Relaxed point defects in Ta4Co2C (Fd-3m)

Each is one defect in a periodic cell, named by the atoms that it adds and removes. Nearby atoms may have rearranged, and its site needn't be the most stable one. Unless it was free, the lattice is the bulk crystal's, which may come from another functional.

Cu in place of one Ta atom (C8Co16CuTa31, net moment 25.5 μB), relaxed in r2SCAN:
56
Lattice="5.813 0 5.813 0 -5.813 -5.813 17.4391 17.4391 11.6261" pbc="T T T"
Co 2.421 -3.392 -3.38
Ta 0 -2.907 -2.907
Ta 4.361 -3.652 -1.434
Ta 2.161 -1.452 -1.434
Ta 7.266 1.453 -0.713
C 2.907 -2.907 0
Cu 0 0 0
C 5.814 0.001 0.012
Co 6.305 -3.465 0.498
Co 2.348 0.492 0.498
Ta 4.358 -1.455 0.703
Ta 7.259 -0.702 1.475
Ta 5.111 1.446 1.475
Ta 9.419 1.453 1.467
Ta 7.266 3.606 1.467
Ta 2.907 0 2.907
C 8.71 0.003 2.929
C 5.816 2.897 2.929
Ta 8.72 5.813 2.907
Co 9.214 3.401 3.412
Co 11.136 5.323 3.4
Co 5.317 -0.496 3.465
Ta 13.088 7.275 3.577
Ta 7.255 1.442 3.679
Ta 10.163 0.715 4.381
Ta 6.528 4.35 4.381
Co 11.132 3.397 5.324
Co 9.21 5.319 5.324
Ta 8.721 2.908 5.837
Ta 11.626 5.813 5.813
C 8.72 8.72 5.813
Ta 14.531 8.718 5.789
Co 14.042 6.307 6.302
Co 12.12 8.229 6.302
Ta 16.725 7.276 7.246
Ta 13.089 10.911 7.246
Ta 15.997 10.184 7.947
Ta 10.164 4.351 8.049
Co 12.116 6.303 8.226
Co 14.038 8.225 8.214
Co 17.935 12.122 8.161
Ta 11.626 8.72 8.72
C 17.436 8.729 8.697
C 14.542 11.623 8.697
Ta 15.986 8.02 10.159
Ta 13.833 10.173 10.159
Ta 18.141 10.18 10.151
Ta 15.993 12.328 10.151
Ta 18.894 13.081 10.923
Co 20.904 11.134 11.128
Co 16.947 15.091 11.128
C 17.438 11.625 11.614
Ta 15.986 10.173 12.339
Ta 21.091 13.078 13.06
Ta 18.891 15.278 13.06
Co 20.831 15.018 15.006

Cu in place of one Co atom (C8Co15CuTa32, net moment 24.7 μB), relaxed in r2SCAN:
56
Lattice="5.813 0 5.813 0 -5.813 -5.813 17.4391 17.4391 11.6261" pbc="T T T"
Ta 0.01 -5.805 -5.803
Cu 2.426 -3.389 -3.389
Ta 4.38 -3.621 -1.438
Ta 2.195 -1.435 -1.438
Ta 7.272 1.457 -0.71
C 2.911 -2.904 -0.001
C 5.816 0.002 -0.002
Co 6.302 -3.398 0.484
Co 2.417 0.487 0.484
Ta 4.364 -1.451 0.714
Ta 7.27 -0.696 1.451
Ta 5.119 1.455 1.451
Ta 9.439 1.458 1.457
Ta 7.273 3.623 1.457
C 8.725 0.001 2.908
C 5.816 2.91 2.908
Ta 8.726 5.816 2.91
Co 5.327 -0.488 3.4
Co 9.221 3.406 3.406
Co 11.136 5.321 3.41
Ta 7.274 1.459 3.613
Ta 13.081 7.266 3.619
Ta 10.177 0.719 4.361
Ta 6.534 4.362 4.361
Co 11.133 3.404 5.331
Co 9.219 5.318 5.331
Ta 8.724 2.909 5.784
Ta 11.635 5.82 5.815
C 8.724 8.722 5.816
Ta 14.534 8.72 5.814
Co 14.046 6.309 6.312
Co 12.124 8.231 6.312
Ta 16.729 7.267 7.269
Ta 13.081 10.914 7.269
Ta 10.192 4.377 8.006
Ta 15.988 10.173 8.005
Co 12.124 6.309 8.231
Co 14.041 8.226 8.226
Co 17.931 12.117 8.223
Ta 11.631 8.724 8.723
C 17.442 8.721 8.721
C 14.536 11.627 8.721
Ta 15.988 8.008 10.174
Ta 13.824 10.173 10.174
Ta 18.151 10.175 10.173
Ta 15.99 12.337 10.173
Ta 18.893 13.077 10.928
Co 20.851 11.139 11.126
Co 16.954 15.036 11.126
C 17.441 11.627 11.629
Ta 15.99 10.175 12.341
Ta 21.054 13.08 13.08
Ta 18.895 15.239 13.08
Ta 23.225 14.533 14.533
Ta 20.347 17.41 14.532
Co 20.847 15.031 15.03

Cu in place of one C atom (C7Co16CuTa32, net moment 23 μB), relaxed in r2SCAN:
56
Lattice="5.813 0 5.813 0 -5.813 -5.813 17.4391 17.4391 11.6261" pbc="T T T"
Co 2.366 -3.449 -3.364
Ta 4.371 -3.596 -1.379
Ta 2.219 -1.444 -1.379
C 2.94 -2.875 0.058
Co 6.314 -3.394 0.556
Co 2.421 0.499 0.555
Cu 6.404 0.589 0.579
Ta 4.394 -1.421 0.814
Ta 9.335 1.397 1.39
Ta 7.212 3.52 1.39
Ta 7.437 -1.17 1.647
Ta 4.645 1.622 1.647
C 8.748 -0.004 2.951
C 5.811 2.932 2.952
Co 9.184 3.369 3.325
Co 5.312 -0.503 3.371
Co 11.144 5.329 3.383
Ta 7.216 1.401 3.542
Ta 13.081 7.266 3.599
Ta 10.189 0.767 4.364
Ta 6.582 4.374 4.364
Co 11.127 3.345 5.275
Co 9.16 5.312 5.275
Ta 8.689 2.874 5.695
Ta 5.828 0.013 5.809
Ta 11.602 5.787 5.79
Ta 14.536 8.722 5.784
Co 14.018 6.316 6.248
Co 12.131 8.203 6.247
Ta 16.729 7.264 7.252
Ta 13.079 10.914 7.252
Ta 10.227 4.412 8.012
Ta 15.979 10.164 8
Co 14.029 8.214 8.143
Co 12.147 6.332 8.194
Co 17.911 12.097 8.221
Ta 14.565 5.75 8.607
Ta 11.565 8.75 8.607
C 17.443 8.719 8.7
C 14.533 11.628 8.7
Ta 20.287 11.576 8.808
Ta 17.391 14.472 8.808
Ta 16.023 7.984 10.15
Ta 13.799 10.208 10.15
Ta 18.141 10.167 10.173
Ta 15.982 12.326 10.173
Ta 13.229 7.414 10.408
Ta 18.908 13.093 10.965
Co 20.861 11.144 11.179
Co 16.958 15.046 11.179
C 14.527 8.712 11.569
C 17.437 11.622 11.619
Ta 15.965 10.15 12.29
Ta 21.066 13.083 13.092
Ta 18.898 15.251 13.092
Co 20.839 15.024 15.041
